Relaxed surfaces of In2AlAs3 (I-4m2)

Miller indices refer to the conventional cell with roughly a = 4.3 Å, c = 18.1 Å. A slab's termination, or an adsorbate's site, needn't be the most stable one. Unless it was free, the lattice is the bulk crystal's, which may come from another functional.

A (116) slab with N added as an adsorbate (4 Al, 12 As, 8 In and 1 N atoms, net moment 1 μB), relaxed in RPBE with the first 12 atoms held:
25
Lattice="6.0767 0 0 0 12.9183 0 0 0 21.043" pbc="T T F"
As 4.584 0.079 5.65
As 4.429 8.439 5.742
As 4.699 4.507 5.958
In 3.3 10.771 6.431
In 3.346 2.28 6.53
Al 3.332 6.436 6.702
In 5.92 0.104 8.008
In 5.901 8.576 8.008
Al 5.937 4.346 8.127
As 1.38 6.366 8.233
As 1.351 10.803 8.233
As 1.388 2.315 8.339
As 4.427 4.251 10.2
As 4.464 0.207 10.316
Al 2.916 2.21 10.415
As 4.423 8.642 10.384
In 2.852 6.456 10.54
In 2.928 10.903 10.462
Al 0.401 0.176 11.796
N 1.375 11.514 11.846
In 0.298 4.224 12.007
In 0.052 8.443 12.469
As 1.713 2.081 12.614
As 1.601 6.343 12.947
As 0.549 10.95 13.41

A (116) slab with N added as an adsorbate (4 Al, 12 As, 8 In and 1 N atoms, net moment 1 μB), relaxed in RPBE with the first 12 atoms held:
25
Lattice="6.0767 0 0 0 12.9183 0 0 0 21.043" pbc="T T F"
As 4.584 0.079 5.65
As 4.429 8.439 5.742
As 4.699 4.507 5.958
In 3.3 10.771 6.431
In 3.346 2.28 6.53
Al 3.332 6.436 6.702
In 5.92 0.104 8.008
In 5.901 8.576 8.008
Al 5.937 4.346 8.127
As 1.38 6.366 8.233
As 1.351 10.803 8.233
As 1.388 2.315 8.339
As 4.349 0.197 10.242
As 4.434 4.197 10.193
As 4.411 8.634 10.321
Al 2.857 2.195 10.389
In 2.911 6.406 10.506
In 2.826 10.861 10.642
Al 6.068 0.381 12.001
In 0.317 4.204 11.98
In 0.216 8.335 12.156
As 1.688 2.04 12.6
As 1.658 6.276 12.92
As 1.344 10.665 13.017
N 6.055 11.797 13.008

A (116) slab with N added as an adsorbate (4 Al, 12 As, 8 In and 1 N atoms, net moment 1 μB), relaxed in RPBE with the first 12 atoms held:
25
Lattice="6.0767 0 0 0 12.9183 0 0 0 21.043" pbc="T T F"
As 4.584 0.079 5.65
As 4.429 8.439 5.742
As 4.699 4.507 5.958
In 3.3 10.771 6.431
In 3.346 2.28 6.53
Al 3.332 6.436 6.702
In 5.92 0.104 8.008
In 5.901 8.576 8.008
Al 5.937 4.346 8.127
As 1.38 6.366 8.233
As 1.351 10.803 8.233
As 1.388 2.315 8.339
As 4.483 4.228 10.187
As 4.358 0.174 10.346
As 4.398 8.652 10.308
Al 2.877 2.275 10.432
In 2.911 6.415 10.521
In 2.825 10.864 10.533
N 1.753 2.627 11.829
In 0.292 4.359 12.068
In 0.275 8.6 12.097
Al 6.073 12.777 12.115
As 1.398 10.901 12.842
As 1.644 6.464 12.921
As 0.789 1.958 13.269

A (116) slab (4 Al, 12 As and 8 In atoms), relaxed in RPBE with the first 12 atoms held:
24
Lattice="6.0767 0 0 0 12.9183 0 0 0 21.043" pbc="T T F"
As 4.584 0.079 5.65
As 4.429 8.439 5.742
As 4.699 4.507 5.958
In 3.3 10.771 6.431
In 3.346 2.28 6.53
Al 3.332 6.436 6.702
In 5.92 0.104 8.008
In 5.901 8.576 8.008
Al 5.937 4.346 8.127
As 1.38 6.366 8.233
As 1.351 10.803 8.233
As 1.388 2.315 8.339
As 4.427 4.228 10.202
As 4.419 0.173 10.312
As 4.391 8.657 10.309
Al 2.901 2.196 10.412
In 2.881 6.437 10.535
In 2.862 10.883 10.534
Al 0.295 0.104 11.841
In 0.305 4.263 12.013
In 0.263 8.692 12.112
As 1.661 2.036 12.582
As 1.393 11.02 12.804
As 1.545 6.464 12.895

A (116) slab (5 Al, 15 As and 10 In atoms), relaxed in r2SCAN+rVV10:
30
Lattice="5.9336 0 0 0 12.5997 0 0 0 22.9694" pbc="T T F"
As 4.541 0.064 6.927
As 4.381 8.242 6.975
As 4.635 4.346 7.222
In 3.265 10.501 7.637
In 3.286 2.19 7.749
Al 3.289 6.261 7.845
In 5.782 8.351 9.224
In 5.758 0.096 9.294
As 1.357 6.195 9.313
As 1.315 10.533 9.348
Al 5.816 4.206 9.379
As 1.367 2.222 9.509
As 4.358 4.107 11.42
As 4.358 0.135 11.55
Al 2.858 2.121 11.485
In 2.853 6.288 11.484
As 4.393 8.421 11.485
In 2.853 10.554 11.485
As 1.367 2.02 13.461
Al 5.816 0.036 13.591
As 1.315 6.309 13.621
In 5.758 4.147 13.675
In 5.782 8.491 13.746
As 1.357 10.647 13.656
Al 3.289 10.581 15.124
In 3.286 2.052 15.22
In 3.265 6.34 15.332
As 4.635 12.496 15.747
As 4.541 4.179 16.042
As 4.381 8.6 15.994

A (100) slab (5 Al, 15 As and 10 In atoms), relaxed in r2SCAN+rVV10:
30
Lattice="4.1957 0 0 0 17.8366 0 0 0 22.7313" pbc="T T F"
As 2.098 4.361 6.843
As 2.098 16.498 6.889
As 2.098 10.137 7.034
In 0 5.685 7.596
Al 0 17.558 7.637
In 0 11.502 7.653
In 2.098 3.054 9.15
Al 2.098 9.033 9.236
As 0 13.544 9.243
In 2.098 15.119 9.16
As 0 1.474 9.312
As 0 7.688 9.264
Al 0 0.12 11.366
As 2.098 4.513 11.366
In 0 6.094 11.366
As 2.098 10.344 11.366
In 0 11.966 11.366
As 2.098 16.603 11.366
As 0 1.474 13.419
As 0 7.688 13.467
Al 2.098 9.033 13.495
As 0 13.544 13.488
In 2.098 3.054 13.582
In 2.098 15.119 13.571
In 0 5.685 15.135
In 0 11.502 15.079
Al 0 17.558 15.095
As 2.098 10.137 15.698
As 2.098 16.498 15.843
As 2.098 4.361 15.888

A (110) slab (10 Al, 30 As and 20 In atoms), relaxed in r2SCAN+rVV10:
60
Lattice="5.9336 0 0 0 17.8366 0 0 0 29.1739" pbc="T T F"
In 0.09 6.024 8.252
In 5.844 11.812 8.252
As 1.778 4.21 8.43
As 4.156 13.627 8.43
As 4.187 1.496 8.578
As 4.336 7.808 8.599
As 1.598 10.029 8.599
As 1.747 16.341 8.578
Al 0 0 8.873
In 0.006 2.953 10.053
In 2.978 6.005 10.084
In 2.955 11.831 10.084
In 5.928 14.883 10.053
Al 2.967 0 10.178
Al 0 8.918 10.19
As 1.445 1.339 11.618
As 4.475 4.476 11.607
As 1.506 7.575 11.633
As 4.427 10.262 11.633
As 1.459 13.361 11.607
As 4.489 16.498 11.618
Al 0 0 13.112
In 2.977 2.907 13.076
In 0.01 6.024 13.12
Al 2.967 8.918 13.109
In 5.924 11.812 13.12
In 2.957 14.929 13.076
As 4.443 1.322 14.577
As 1.504 4.459 14.587
As 4.443 7.597 14.596
As 1.491 10.24 14.596
As 4.43 13.377 14.587
As 1.491 16.515 14.577
Al 2.967 0 16.065
In 0.01 2.894 16.054
In 2.977 6.011 16.098
Al 0 8.918 16.062
In 2.957 11.826 16.098
In 5.924 14.942 16.054
As 1.506 1.343 17.541
As 4.427 16.493 17.541
As 4.475 4.443 17.567
As 1.445 7.58 17.556
As 4.489 10.257 17.556
As 1.459 13.394 17.567
Al 0 0 18.984
Al 2.967 8.918 18.996
In 2.978 2.913 19.09
In 0.006 5.965 19.121
In 5.928 11.872 19.121
In 2.955 14.924 19.09
Al 0 8.918 20.301
As 4.336 1.111 20.575
As 4.187 7.422 20.596
As 1.747 10.414 20.596
As 1.598 16.726 20.575
As 1.778 4.709 20.744
As 4.156 13.128 20.744
In 0.09 2.894 20.922
In 5.844 14.943 20.922

A (001) slab (4 Al, 12 As and 8 In atoms), relaxed in r2SCAN+rVV10 with the first 14 atoms held:
24
Lattice="5.9336 0 0 0 5.9336 0 0 0 32.1766" pbc="T T F"
As 1.483 1.483 11.864
As 4.45 4.45 11.864
Al 0 0 13.188
Al 2.967 2.967 13.188
As 4.45 1.483 14.511
As 1.483 4.45 14.511
In 2.967 0 16.088
In 0 2.967 16.088
As 1.483 1.483 17.647
As 4.45 4.45 17.647
In 0 0 19.205
In 2.967 2.967 19.205
As 4.45 1.483 20.782
As 1.483 4.45 20.782
In 0 0 8.382
As 4.185 1.749 8.613
As 1.749 4.185 8.613
In 2.967 0 10.269
In 0 2.967 10.269
Al 2.967 0 22.132
Al 0 2.967 22.132
As 1.226 1.226 23.549
As 4.707 4.707 23.549
In 2.967 2.967 23.818

A (215) slab (7 Al, 21 As and 14 In atoms), relaxed in r2SCAN+rVV10 with the first 15 atoms held:
42
Lattice="9.3818 0 0 -4.6909 10.0767 0 0 0 25.6586" pbc="T T F"
In -0.938 8.245 11.112
As -2.815 10.061 11.217
Al 5.629 5.241 11.632
As 3.753 6.849 11.846
In 2.815 2.237 12.152
As 0.938 4.069 12.248
In 4.691 9.118 12.773
As 7.505 0.858 12.877
Al 1.876 6.114 13.293
As 0 7.723 13.507
In -0.938 3.11 13.813
As 6.567 4.943 13.909
In 0.938 9.992 14.433
As 3.753 1.731 14.538
Al -1.876 6.988 14.953
As 2.765 1.568 7.149
As 4.476 8.41 7.556
In -0.678 9.522 7.858
In -2.597 7.449 8.102
As 1.692 5.163 8.318
In 0.773 0.557 8.703
As -1.006 2.461 8.745
Al 3.182 3.332 8.711
In 2.933 7.236 9.3
As 1.1 9.141 9.704
Al 0.018 4.339 9.903
As -1.895 5.953 10.199
In 6.691 1.424 10.369
As 4.726 3.188 10.624
As -3.621 8.742 15.232
In 4.829 3.828 15.615
As 2.866 5.686 15.58
Al 3.699 7.885 16.031
In 2.014 0.939 16.295
As 0.029 2.743 16.347
In 0.602 5.269 16.8
As 2.103 9.434 16.901
In 7.185 1.907 17.356
As -1.327 6.836 17.42
Al -0.167 8.972 17.558
As 4.984 2.906 18.207
As 3.517 0.906 18.491

A (213) slab (6 Al, 18 As and 12 In atoms), relaxed in r2SCAN+rVV10 with the first 15 atoms held:
36
Lattice="9.3818 0 0 -0.9382 9.3519 0 0 0 26.8438" pbc="T T F"
As 2.815 0.432 11.125
As 5.629 3.239 11.223
As 8.444 6.511 11.174
Al 3.753 2.259 12.516
In 6.567 5.307 12.538
In 0 8.562 12.495
As 8.444 0.996 12.915
As 1.876 3.804 13.013
As 4.691 7.076 12.964
Al 0 2.824 14.306
In 2.815 5.872 14.327
In 5.629 9.127 14.284
As 4.691 1.561 14.704
As 7.505 4.368 14.802
As 0.938 7.641 14.753
As 6.303 5.587 7.371
In 7.968 3.971 8.304
As 2.535 6.11 9.102
As 6.402 0.078 9.197
In 6.982 7.401 9.203
In 4.639 4.704 9.267
As 0.163 2.446 9.461
In 3.697 8 10.647
Al 7.525 1.634 10.705
In 1.007 4.702 10.684
In 2.591 0.531 15.674
Al 5.472 3.426 16.084
In 8.341 6.678 16.126
As 0.796 2.163 16.601
As 3.923 5.235 16.674
As 6.125 7.956 16.676
Al 1.787 4.381 17.213
In 7.851 0.904 17.354
Al 8.085 4.005 17.581
As 6.269 2.712 18.333
As 0.139 5.69 18.369

A (213) slab (9 Al, 27 As and 18 In atoms), relaxed in r2SCAN+rVV10 with the first 18 atoms held:
54
Lattice="9.3818 0 0 -0.9382 9.3519 0 0 0 32.2119" pbc="T T F"
Al 0 2.824 14.306
In 2.815 5.872 14.327
In 5.629 9.127 14.284
As 4.691 1.561 14.704
As 7.505 4.368 14.802
As 0.938 7.641 14.753
In 2.815 0.34 16.073
Al 5.629 3.388 16.095
In 8.444 6.437 16.117
As 0.938 2.126 16.494
As 6.567 8.205 16.542
As 3.753 4.933 16.591
In 8.444 0.904 17.863
Al 1.876 3.953 17.884
In 4.691 7.001 17.906
As 6.567 2.691 18.283
As 2.815 8.77 18.332
As 0 5.498 18.381
As 6.314 5.629 7.412
In 7.955 3.998 8.355
As 2.537 6.114 9.12
As 6.465 0.089 9.24
In 4.654 4.721 9.295
In 7.034 7.397 9.279
As 0.148 2.462 9.499
In 3.651 8.083 10.591
In 1.035 4.696 10.719
Al 7.526 1.664 10.781
As 2.754 0.573 10.945
As 8.509 6.508 11.239
As 5.602 3.249 11.258
In 0.123 8.654 12.426
Al 3.704 2.18 12.491
In 6.539 5.365 12.557
As 4.636 7.118 12.929
As 8.467 0.983 12.983
As 1.883 3.794 13.055
Al 7.488 4.529 19.632
In 4.813 1.338 19.736
In 1.089 7.458 19.782
As 2.924 3.22 20.008
As -0.882 9.243 20.093
As 5.643 6.09 20.328
In 0.824 2.148 20.989
Al 3.601 5.05 21.496
In 6.56 8.406 21.582
As 8.38 3.779 21.881
As 2.071 6.849 22.149
As 5.272 0.291 22.151
Al -0.094 5.979 22.594
In 6.099 2.615 22.73
Al 6.141 5.729 22.941
As 4.419 4.32 23.73
As 7.683 7.306 23.789

A (112) slab (10 Al, 30 As and 20 In atoms), relaxed in r2SCAN+rVV10 with the first 24 atoms held:
60
Lattice="9.3988 0 0 0 11.8671 0 0 0 28.4896" pbc="T T F"
Al 6.589 2.967 11.885
As 1.89 4.45 11.885
Al 6.589 8.9 11.885
As 1.89 10.384 11.885
In 9.342 0 12.8
In 9.342 5.934 12.8
As 4.865 1.483 12.874
As 4.865 7.417 12.874
As 7.377 4.45 13.71
As 7.377 10.384 13.71
In 2.901 2.967 13.784
In 2.901 8.9 13.784
Al 5.653 0 14.7
As 0.953 1.483 14.7
Al 5.653 5.934 14.7
As 0.953 7.417 14.7
In 8.405 2.967 15.615
In 8.405 8.9 15.615
As 3.929 4.45 15.689
As 3.929 10.384 15.689
As 6.441 1.483 16.525
As 6.441 7.417 16.525
In 1.964 0 16.599
In 1.964 5.934 16.599
As 7.396 2.064 7.288
In 2.128 11.254 7.761
As 8.831 4.056 7.857
As 9.122 10.36 7.929
In 5.197 2.612 8.484
In 4.091 9.343 8.504
As 2.685 7.19 8.755
Al 7.762 0.2 9.036
As 2.853 1.605 8.964
Al 7.671 5.408 9.518
In 0.891 8.881 9.837
In 0.84 3.093 9.906
As 5.925 10.469 10.011
As 5.582 4.487 10.23
As 8.315 7.396 10.828
In 3.637 6.158 10.927
In 3.846 0.04 10.951
As 8.388 1.545 10.981
Al 4.698 2.992 17.496
As 9.377 4.447 17.471
Al 4.859 9.043 17.512
As 9.398 10.384 17.561
As 3.061 7.587 18.391
As 2.843 1.628 18.472
In 7.543 5.999 18.535
In 7.481 0.008 18.576
In 0.72 8.447 19.132
As 5.474 4.478 19.387
As 5.655 10.138 19.535
In 0.771 3.077 19.565
Al 4.5 0.35 19.697
Al 3.341 5.644 19.771
As 8.623 1.282 20.649
In 6.219 2.22 20.623
As 8.998 6.781 20.733
As 1.43 5.132 21.163

A (116) slab with O added as an adsorbate (4 Al, 12 As, 8 In and 1 O atoms), relaxed in r2SCAN+rVV10 with the first 12 atoms held:
25
Lattice="5.9336 0 0 0 12.5997 0 0 0 20.8695" pbc="T T F"
As 4.488 0.051 5.65
As 4.339 8.239 5.721
As 4.579 4.358 5.927
In 3.229 10.493 6.432
In 3.261 2.188 6.511
Al 3.252 6.268 6.637
In 5.765 8.354 7.944
In 5.773 0.08 7.964
Al 5.796 4.217 8.055
As 1.346 6.198 8.154
As 1.32 10.521 8.185
As 1.352 2.23 8.279
As 4.196 0.139 10.109
As 4.331 4.061 10.08
As 4.371 8.383 10.236
Al 2.782 2.113 10.285
In 2.86 6.227 10.38
In 2.786 10.499 10.486
Al 5.918 0.311 11.774
In 0.305 4.07 11.835
In 0.389 8.196 11.953
As 1.621 1.922 12.444
O 0.032 11.405 12.565
As 1.64 6.078 12.731
As 1.498 10.387 12.844

A (116) slab with O added as an adsorbate (4 Al, 12 As, 8 In and 1 O atoms), relaxed in r2SCAN+rVV10 with the first 12 atoms held:
25
Lattice="5.9336 0 0 0 12.5997 0 0 0 20.8695" pbc="T T F"
As 4.488 0.051 5.65
As 4.339 8.239 5.721
As 4.579 4.358 5.927
In 3.229 10.493 6.432
In 3.261 2.188 6.511
Al 3.252 6.268 6.637
In 5.765 8.354 7.944
In 5.773 0.08 7.964
Al 5.796 4.217 8.055
As 1.346 6.198 8.154
As 1.32 10.521 8.185
As 1.352 2.23 8.279
As 4.332 3.986 10.073
As 4.434 8.071 10.196
In 2.985 10.181 10.307
In 2.745 6.077 10.428
As 4.653 12.23 10.376
Al 2.624 2.283 10.453
O 2.93 0.529 10.677
Al 1.294 0.108 11.644
In 0.112 4.223 12.001
In 0.368 8.443 11.966
As 1.759 10.53 12.607
As 1.6 2.28 12.689
As 1.54 6.263 12.779

A (116) slab with S added as an adsorbate (4 Al, 12 As, 8 In and 1 S atoms), relaxed in r2SCAN+rVV10 with the first 12 atoms held:
25
Lattice="5.9336 0 0 0 12.5997 0 0 0 20.8695" pbc="T T F"
As 4.488 0.051 5.65
As 4.339 8.239 5.721
As 4.579 4.358 5.927
In 3.229 10.493 6.432
In 3.261 2.188 6.511
Al 3.252 6.268 6.637
In 5.765 8.354 7.944
In 5.773 0.08 7.964
Al 5.796 4.217 8.055
As 1.346 6.198 8.154
As 1.32 10.521 8.185
As 1.352 2.23 8.279
As 4.266 0.114 10.129
As 4.341 4.043 10.089
As 4.322 8.421 10.243
Al 2.81 2.078 10.278
In 2.865 6.215 10.394
In 2.723 10.578 10.486
In 0.324 3.988 11.842
Al 5.897 0.227 11.917
In 0.367 8.168 11.928
As 1.662 1.839 12.441
As 1.609 6.04 12.724
As 1.623 10.253 12.93
S 5.507 11.206 13.333

A (116) slab with S added as an adsorbate (4 Al, 12 As, 8 In and 1 S atoms), relaxed in r2SCAN+rVV10 with the first 12 atoms held:
25
Lattice="5.9336 0 0 0 12.5997 0 0 0 20.8695" pbc="T T F"
As 4.488 0.051 5.65
As 4.339 8.239 5.721
As 4.579 4.358 5.927
In 3.229 10.493 6.432
In 3.261 2.188 6.511
Al 3.252 6.268 6.637
In 5.765 8.354 7.944
In 5.773 0.08 7.964
Al 5.796 4.217 8.055
As 1.346 6.198 8.154
As 1.32 10.521 8.185
As 1.352 2.23 8.279
As 4.339 4.105 10.047
As 4.352 0.143 10.239
Al 2.848 2.136 10.236
As 4.279 8.404 10.203
In 2.791 6.245 10.399
In 2.773 10.595 10.485
Al 0.235 0.091 11.918
In 0.078 4.129 12.024
In 0.241 8.355 11.988
As 2.169 1.532 12.504
As 1.539 6.155 12.742
As 1.326 10.619 12.706
S 5.918 1.999 13.343

A (116) slab with S added as an adsorbate (4 Al, 12 As, 8 In and 1 S atoms), relaxed in r2SCAN+rVV10 with the first 12 atoms held:
25
Lattice="5.9336 0 0 0 12.5997 0 0 0 20.8695" pbc="T T F"
As 4.488 0.051 5.65
As 4.339 8.239 5.721
As 4.579 4.358 5.927
In 3.229 10.493 6.432
In 3.261 2.188 6.511
Al 3.252 6.268 6.637
In 5.765 8.354 7.944
In 5.773 0.08 7.964
Al 5.796 4.217 8.055
As 1.346 6.198 8.154
As 1.32 10.521 8.185
As 1.352 2.23 8.279
As 4.289 4.12 10.024
As 4.338 0.176 10.221
As 4.293 8.373 10.224
Al 2.824 2.143 10.281
In 2.852 10.593 10.416
In 2.711 6.219 10.471
Al 0.336 0.165 11.711
In 0.347 8.641 11.884
In 5.928 3.915 12.011
As 1.685 2.045 12.457
As 1.442 10.856 12.647
As 1.708 6.644 12.929
S 5.573 5.817 13.463

A (116) slab with S added as an adsorbate (4 Al, 12 As, 8 In and 1 S atoms), relaxed in r2SCAN+rVV10 with the first 12 atoms held:
25
Lattice="5.9336 0 0 0 12.5997 0 0 0 20.8695" pbc="T T F"
As 4.488 0.051 5.65
As 4.339 8.239 5.721
As 4.579 4.358 5.927
In 3.229 10.493 6.432
In 3.261 2.188 6.511
Al 3.252 6.268 6.637
In 5.765 8.354 7.944
In 5.773 0.08 7.964
Al 5.796 4.217 8.055
As 1.346 6.198 8.154
As 1.32 10.521 8.185
As 1.352 2.23 8.279
As 4.279 0.147 10.144
As 4.36 4.116 10.127
As 4.302 8.48 10.186
Al 2.808 2.131 10.31
In 2.845 6.303 10.418
In 2.758 10.614 10.406
In 0.384 4.349 11.852
In 0.274 8.596 11.94
Al 5.874 0.019 11.962
As 2.001 2.428 12.646
As 1.56 6.49 12.741
As 1.405 10.833 12.663
S 5.788 1.758 13.301

A (116) slab (4 Al, 12 As and 8 In atoms), relaxed in r2SCAN+rVV10 with the first 12 atoms held:
24
Lattice="5.9336 0 0 0 12.5997 0 0 0 20.8695" pbc="T T F"
As 4.488 0.051 5.65
As 4.339 8.239 5.721
As 4.579 4.358 5.927
In 3.229 10.493 6.432
In 3.261 2.188 6.511
Al 3.252 6.268 6.637
In 5.765 8.354 7.944
In 5.773 0.08 7.964
Al 5.796 4.217 8.055
As 1.346 6.198 8.154
As 1.32 10.521 8.185
As 1.352 2.23 8.279
As 4.318 4.103 10.089
As 4.317 0.135 10.215
As 4.286 8.415 10.184
Al 2.83 2.115 10.315
In 2.806 6.254 10.405
In 2.798 10.582 10.427
Al 0.287 0.062 11.736
In 0.292 4.142 11.857
In 0.262 8.436 11.936
As 1.613 1.974 12.442
As 1.519 6.278 12.719
As 1.371 10.69 12.651
